Relaxed structures: P63/mmc Ti3Al(0001) on Fm-3m Th(110)

5 cells of Ti3Al(0001) on 8 of Th(110), with [1-100] along [001]; the film is strained by +1.0% and −1.0% in the plane and +0.1% along its normal. The learned potential PET-MAD placed the film on the substrate, for up to three pairs of terminations. DFT then relaxed up to 6 Å on each side of the interface, with the rest of the substrate held and the rest of the film rigid, and the same atoms of each slab alone.

The strained slab of P63/mmc Ti3Al(0001) alone (25 Al and 75 Ti atoms), relaxed in r2SCAN+rVV10:
100
Lattice="0 10.0437 0 -14.204 -5.0219 0 0 0 22.4" pbc="T T F"
Al -10.024 -2.603 6.545
Al -12.865 2.419 6.545
Al -7.183 2.418 6.545
Al -1.502 2.418 6.545
Al -4.342 7.44 6.545
Ti -12.864 -2.696 6.647
Ti -11.413 -0.073 6.647
Ti -8.64 -0.072 6.648
Ti -5.731 -0.075 6.647
Ti -2.958 -0.072 6.648
Ti -10.023 2.326 6.647
Ti -4.341 2.326 6.647
Ti -11.48 4.95 6.648
Ti -8.572 4.948 6.646
Ti -2.89 4.948 6.647
Ti -5.799 4.95 6.648
Ti -0.117 4.95 6.648
Ti -7.182 7.349 6.647
Ti -1.5 7.348 6.648
Ti -0.049 9.97 6.647
Al -12.866 -4.283 8.91
Ti -11.434 -1.766 8.862
Ti -8.614 -1.765 8.863
Ti -5.752 -1.766 8.862
Al -10.025 0.739 8.91
Al -4.343 0.739 8.91
Ti -12.865 0.808 8.855
Ti -7.184 0.808 8.855
Ti -1.502 0.808 8.855
Ti -11.454 3.256 8.863
Ti -8.593 3.256 8.862
Ti -5.773 3.256 8.863
Ti -2.911 3.256 8.862
Ti -0.091 3.256 8.863
Ti -10.024 5.83 8.855
Al -7.184 5.761 8.91
Ti -4.342 5.83 8.855
Al -1.502 5.761 8.911
Ti -2.932 8.278 8.863
Ti -0.07 8.278 8.862
Ti -12.865 -2.677 11.2
Al -10.024 -2.607 11.2
Ti -11.431 -0.096 11.199
Ti -8.618 -0.094 11.2
Ti -5.749 -0.096 11.199
Ti -2.937 -0.094 11.2
Ti -10.024 2.345 11.2
Ti -4.342 2.345 11.2
Al -12.865 2.415 11.2
Al -7.184 2.415 11.2
Al -1.502 2.415 11.2
Ti -11.459 4.928 11.2
Ti -8.59 4.926 11.199
Ti -5.778 4.928 11.2
Ti -2.908 4.926 11.199
Ti -0.096 4.928 11.2
Ti -7.183 7.367 11.2
Al -4.343 7.437 11.2
Ti -1.502 7.367 11.2
Ti -0.067 9.948 11.199
Al -12.863 -4.284 13.482
Ti -11.431 -1.767 13.542
Ti -8.613 -1.769 13.544
Ti -5.75 -1.767 13.542
Al -10.023 0.738 13.482
Al -4.341 0.738 13.482
Ti -12.862 0.797 13.54
Ti -7.181 0.797 13.54
Ti -1.499 0.797 13.54
Ti -11.454 3.253 13.544
Ti -8.591 3.255 13.542
Ti -5.772 3.253 13.544
Ti -2.909 3.255 13.542
Ti -0.09 3.253 13.544
Ti -10.022 5.819 13.54
Al -7.182 5.76 13.482
Ti -4.34 5.819 13.54
Al -1.5 5.76 13.482
Ti -2.931 8.275 13.544
Ti -0.068 8.277 13.542
Ti -12.868 -2.739 15.763
Ti -11.371 -0.067 15.76
Ti -8.688 -0.065 15.768
Ti -5.689 -0.067 15.76
Ti -3.006 -0.065 15.768
Ti -10.027 2.283 15.763
Ti -4.346 2.283 15.763
Ti -11.529 4.956 15.768
Ti -8.53 4.955 15.76
Ti -5.847 4.956 15.768
Ti -2.848 4.955 15.76
Ti -0.166 4.956 15.768
Ti -7.187 7.305 15.763
Ti -1.505 7.305 15.763
Ti -0.007 9.977 15.76
Al -10.029 -2.617 15.868
Al -12.87 2.405 15.868
Al -7.188 2.405 15.868
Al -1.507 2.405 15.868
Al -4.348 7.427 15.868
